Relaxed point defects in MgZnSeS (P3m1)

Each is one defect in a periodic cell, named by the atoms that it adds and removes. Nearby atoms may have rearranged, and its site needn't be the most stable one. Unless it was free, the lattice is the bulk crystal's, which may come from another functional.

P in place of one Se atom (Mg12PS12Se11Zn12, charge +1), relaxed in r2SCAN:
48
Lattice="8.0324 0 -6.5272 -4.0162 6.9562 -6.5272 4.0162 6.9562 6.5272" pbc="T T T"
Mg 4.033 6.954 -13.021
Se 5.982 3.606 -9.191
Se -0.019 6.977 -9.125
P 4.632 7.551 -8.986
Se 5.84 9.628 -8.993
Mg 5.945 3.545 -6.627
Mg 2.001 3.487 -6.485
Mg 0.049 6.937 -6.504
Mg 4.098 7.072 -6.533
Mg 5.986 10.295 -6.481
S 7.931 2.346 -5.912
S 4.013 2.313 -5.788
S -1.986 5.825 -5.783
S 2.108 5.816 -5.84
S 6.051 5.818 -5.777
S 8.043 9.237 -5.762
S 6.024 12.683 -5.843
S -0.013 9.252 -5.749
S 3.944 9.327 -5.644
Zn 7.575 2.202 -3.675
Zn 5.587 12.508 -3.623
Zn 3.981 2.348 -3.463
Zn 2.181 5.727 -3.509
Zn 6.04 5.836 -3.474
Zn -1.951 5.993 -3.44
Zn 0.051 9.087 -3.419
Zn 8.033 9.327 -3.447
Zn 3.927 9.279 -3.333
Se 2.024 3.467 -2.564
Se 5.934 3.549 -2.588
Se 0.226 6.811 -2.616
Se 4.065 6.968 -2.571
Se 8.015 7.001 -2.568
Se 6.013 10.435 -2.558
Se 1.909 10.462 -2.548
Mg 0.019 6.936 -0.059
Mg 1.999 3.442 0.041
Mg 5.99 3.474 0.013
Mg 4.031 6.97 -0.002
Mg 8.026 6.957 0.01
Mg 1.995 10.454 0.049
S 2.027 5.78 0.767
S 6.022 5.798 0.754
S 4.007 9.282 0.775
Zn 2.014 6.323 2.951
Zn 5.985 5.791 3.072
Zn 4.004 9.375 3.114
Se 4.041 7.009 3.963

P in place of one Se atom (Mg12PS12Se11Zn12, charge +3), loosely relaxed in r2SCAN:
48
Lattice="8.0324 0 -6.5272 -4.0162 6.9562 -6.5272 4.0162 6.9562 6.5272" pbc="T T T"
Se 6.031 3.245 -9.212
Se -0.061 7.004 -9.131
Se 6.036 10.491 -9.146
P 5.897 7.012 -8.347
Mg 5.991 3.386 -6.695
Mg 5.954 10.395 -6.591
S 5.97 5.888 -6.459
Mg -0.057 6.955 -6.531
Mg 1.956 10.407 -6.488
Mg 7.998 13.886 -6.514
Mg 8.164 7.052 -6.2
S 3.994 2.341 -5.838
S 7.977 2.314 -5.792
S -0.037 9.248 -5.775
S 7.984 9.383 -5.79
S 5.957 12.74 -5.839
S -2.053 5.801 -5.725
S 1.896 5.761 -5.744
S 3.974 9.309 -5.743
Mg 3.954 6.947 -5.487
Zn 5.498 12.521 -3.651
Zn 8.031 2.881 -3.622
Zn 3.927 2.306 -3.543
Zn -2.144 5.458 -3.5
Zn 7.949 9.319 -3.505
Zn 0.03 9.423 -3.488
Zn 1.752 5.603 -3.446
Zn 3.991 9.427 -3.415
Zn 5.952 5.777 -2.759
Se 3.866 6.965 -2.752
Se 7.999 6.961 -2.737
Se 1.943 3.385 -2.604
Se 5.946 3.404 -2.593
Se 2.005 10.536 -2.613
Se 6.03 10.476 -2.568
Se 0.138 7.196 -2.342
Mg 3.969 6.948 -0.054
Mg 8.014 6.999 -0.104
Mg 1.984 3.422 -0.031
Mg 5.978 10.422 0.013
Mg 1.987 10.464 -0.029
S 6.007 5.817 0.631
S 3.973 9.242 0.659
S 2.051 5.721 0.754
Zn 5.992 5.845 2.988
Zn 4.036 9.151 2.964
Zn 2.083 5.81 3.073
Se 4.032 6.931 3.947

P in place of one Se atom (Mg12PS12Se11Zn12, charge +2, atomic moments summing to 0.5 μB), loosely relaxed in r2SCAN:
48
Lattice="8.0324 0 -6.5272 -4.0162 6.9562 -6.5272 4.0162 6.9562 6.5272" pbc="T T T"
Se 5.995 3.608 -9.172
Se -0.022 6.974 -9.12
P 4.807 7.558 -8.88
Se 5.918 9.553 -8.93
Mg 5.974 3.529 -6.609
Mg 2.011 3.473 -6.475
Mg -3.997 6.942 -6.506
Mg 0.054 6.933 -6.52
Mg 4.065 7.07 -6.405
Mg 5.997 10.329 -6.366
S 4.037 2.314 -5.8
S 7.98 2.33 -5.85
S -1.982 5.821 -5.794
S 2.086 5.802 -5.824
S 6.056 5.814 -5.778
S -0.002 9.245 -5.762
S 8.055 9.234 -5.759
S 6.029 12.708 -5.817
S 3.944 9.346 -5.63
Zn 7.722 2.464 -3.631
Zn 5.551 12.482 -3.613
Zn 4.002 2.317 -3.496
Zn 2.182 5.703 -3.498
Zn 6.044 5.844 -3.466
Zn -1.902 5.945 -3.497
Zn 0.18 9.066 -3.479
Zn 8.051 9.327 -3.446
Zn 3.955 9.277 -3.319
Se 2.055 3.447 -2.574
Se 5.94 3.529 -2.556
Se 0.227 6.815 -2.602
Se 4.069 6.956 -2.569
Se 8.019 6.998 -2.566
Se 6.03 10.429 -2.553
Se 1.934 10.471 -2.54
Mg 2.027 3.45 0.012
Mg 5.993 3.5 0.046
Mg 0.042 6.928 -0.026
Mg 4.036 6.969 0.007
Mg 8.024 6.96 0.014
Mg 2.01 10.44 0.056
S 2.04 5.769 0.786
S 6.026 5.81 0.767
S 4.015 9.277 0.785
Zn 2.023 6.36 2.954
Zn 5.979 5.801 3.076
Zn 4.017 9.376 3.114
Se 4.042 7.024 3.973

P in place of one Se atom (Mg24PS24Se23Zn24, charge -1), relaxed in r2SCAN:
96
Lattice="0 0 13.0543 12.0486 6.9562 0 0 13.9125 0" pbc="T T T"
Mg -0.001 -0.001 0.048
Mg 2.002 3.473 0.002
Mg 8.038 6.952 0.001
Mg 2.008 10.44 0.001
Mg 10.044 10.431 0.001
Mg 4.01 13.91 0.002
Mg 10.04 17.396 0.001
S 2.009 5.8 0.747
S 6.019 5.796 0.746
S 10.027 5.788 0.741
S 4.02 9.271 0.748
S 12.046 9.29 0.738
S 2.021 12.744 0.739
S 6.028 12.751 0.747
S 10.04 12.758 0.748
S 8.028 16.227 0.747
S 4.018 2.32 0.754
S -0.001 9.273 0.752
S 8.03 9.274 0.753
Zn 0 2.142 3.116
Zn 4 2.31 3.11
Zn 2.007 5.786 3.099
Zn 6.039 5.804 3.098
Zn 10.2 5.889 3.118
Zn 0.002 9.302 3.107
Zn 4.011 9.284 3.1
Zn 8.057 9.265 3.109
Zn 10.046 12.746 3.1
Zn 1.854 12.845 3.118
Zn 6.014 12.758 3.1
Zn 8.044 16.242 3.099
P 0.003 0.003 3.938
Se 1.992 3.479 3.914
Se 6.023 3.478 3.925
Se 8.045 6.944 3.914
Se 0.003 6.965 3.925
Se 4.02 6.956 3.925
Se 6.032 10.432 3.925
Se 10.061 10.438 3.914
Se 2.02 10.452 3.913
Se 4.01 13.9 3.914
Se 8.034 13.916 3.926
Se 10.036 17.408 3.915
Mg -0.001 -0.001 6.417
Mg 1.993 3.462 6.496
Mg 6.022 3.476 6.512
Mg 8.051 6.949 6.495
Mg 0 6.957 6.512
Mg 4.015 6.956 6.512
Mg 6.025 10.433 6.512
Mg 10.054 10.42 6.497
Mg 2.003 10.453 6.495
Mg 3.996 13.906 6.497
Mg 8.032 13.911 6.513
Mg 10.044 17.408 6.497
S 4.014 2.317 7.27
S 2.007 5.789 7.268
S 6.028 5.799 7.268
S 10.046 5.799 7.295
S -0.001 9.277 7.269
S 4.011 9.277 7.269
S 8.034 9.272 7.269
S 12.047 9.267 7.295
S 10.04 12.747 7.271
S 2.001 12.755 7.295
S 6.018 12.755 7.269
S 8.036 16.233 7.27
Zn 0 2.302 9.625
Zn 4.015 2.318 9.611
Zn 2.007 5.79 9.608
Zn 6.031 5.799 9.608
Zn 10.054 5.805 9.625
Zn 0.001 9.278 9.608
Zn 4.013 9.28 9.61
Zn 8.035 9.274 9.608
Zn 10.045 12.749 9.612
Zn 1.994 12.762 9.625
Zn 6.018 12.754 9.61
Zn 8.036 16.236 9.611
Se 6.026 3.48 10.45
Se 4.017 6.956 10.445
Se 8.033 13.913 10.446
Se 0 0 10.488
Se 2.012 3.478 10.458
Se 0.003 6.956 10.45
Se 8.031 6.96 10.456
Se 2.008 10.432 10.456
Se 6.025 10.434 10.45
Se 10.038 10.435 10.457
Se 4.019 13.916 10.458
Se 10.043 17.387 10.457
Mg 6.022 3.477 13.049
Mg 0.001 6.958 13.049
Mg 4.015 6.956 13.043
Mg 6.026 10.432 13.049
Mg 8.032 13.911 13.045

P in place of one Se atom (Mg24PS24Se23Zn24, atomic moments summing to 0.6 μB), relaxed in r2SCAN:
96
Lattice="0 0 13.0543 12.0486 6.9562 0 0 13.9125 0" pbc="T T T"
Mg 8.036 6.955 0.007
Mg 10.045 10.43 0.007
S 2.017 5.805 0.75
S 2.001 12.76 0.715
S 6.007 12.757 0.749
S 8.026 16.219 0.749
S 0.014 2.322 0.752
S 4.02 2.328 0.755
S 6.022 5.803 0.762
S 4.007 9.293 0.753
S 8.029 9.277 0.76
S 10.04 12.752 0.758
S 12.041 16.224 0.757
S 10.035 19.698 0.751
Zn 1.905 12.848 3.033
Zn 0.109 2.19 3.105
Zn 2.022 5.808 3.088
Zn 6.056 5.809 3.102
Zn 4 9.308 3.09
Zn 8.048 9.262 3.103
Zn 10.053 12.721 3.095
Zn 6.001 12.753 3.085
Zn 4.031 16.234 3.099
Zn 8.029 16.219 3.089
Zn 12.042 16.226 3.101
Zn 10.188 19.721 3.112
Se 2.029 3.49 3.936
Se 6.031 3.484 3.934
Se 0.001 6.948 3.933
Se 8.07 6.946 3.926
Se 4.023 6.985 3.929
Se 6.021 10.438 3.931
Se 10.089 10.376 3.924
Se 1.97 10.506 3.919
Se 3.971 13.909 3.918
Se 8.024 13.886 3.927
Se 10.029 17.379 3.928
P 12.003 6.959 3.971
Mg 2.005 3.48 6.535
Mg 6.027 3.483 6.528
Mg 0 6.954 6.531
Mg 4.019 6.969 6.525
Mg 8.036 6.958 6.517
Mg 12.023 6.973 6.495
Mg 6.022 10.439 6.529
Mg 10.042 10.432 6.521
Mg 1.994 10.458 6.524
Mg 3.992 13.916 6.52
Mg 8.024 13.911 6.524
Mg 10.036 17.396 6.523
S 4.018 2.322 7.277
S 2.014 5.804 7.281
S 6.023 5.804 7.279
S 10.03 5.796 7.298
S 4.005 9.291 7.272
S 8.03 9.278 7.282
S 12.045 9.287 7.297
S 1.989 12.767 7.291
S 6.008 12.759 7.271
S 10.035 12.753 7.277
S 8.03 16.228 7.281
S 12.045 16.231 7.275
Zn 0 2.326 9.63
Zn 4.023 2.324 9.62
Zn 2.009 5.801 9.624
Zn 6.03 5.803 9.622
Zn 10.043 5.8 9.631
Zn 4.02 9.283 9.618
Zn 8.03 9.278 9.627
Zn 1.992 12.763 9.627
Zn 6.02 12.761 9.615
Zn 10.044 12.754 9.623
Zn 8.028 16.234 9.624
Zn 12.046 16.23 9.619
Se 4.014 13.918 10.45
Se 2.016 3.484 10.457
Se 6.027 3.486 10.461
Se 0.002 6.957 10.459
Se 4.021 6.965 10.457
Se 8.035 6.962 10.467
Se 12.041 6.967 10.464
Se 2.007 10.436 10.452
Se 6.024 10.444 10.457
Se 10.038 10.438 10.468
Se 8.032 13.912 10.455
Se 10.041 17.388 10.46
Mg 2.013 3.484 13.044
Mg 0 6.953 13.049
Mg 4.023 6.969 13.049
Mg 12.024 6.962 13.048
Mg 1.991 10.431 13.039
Mg 6.024 10.437 13.047
Mg 4.011 13.929 13.036
Mg 8.026 13.904 13.046
Mg 10.035 17.389 13.049
Mg 6.028 3.486 13.053
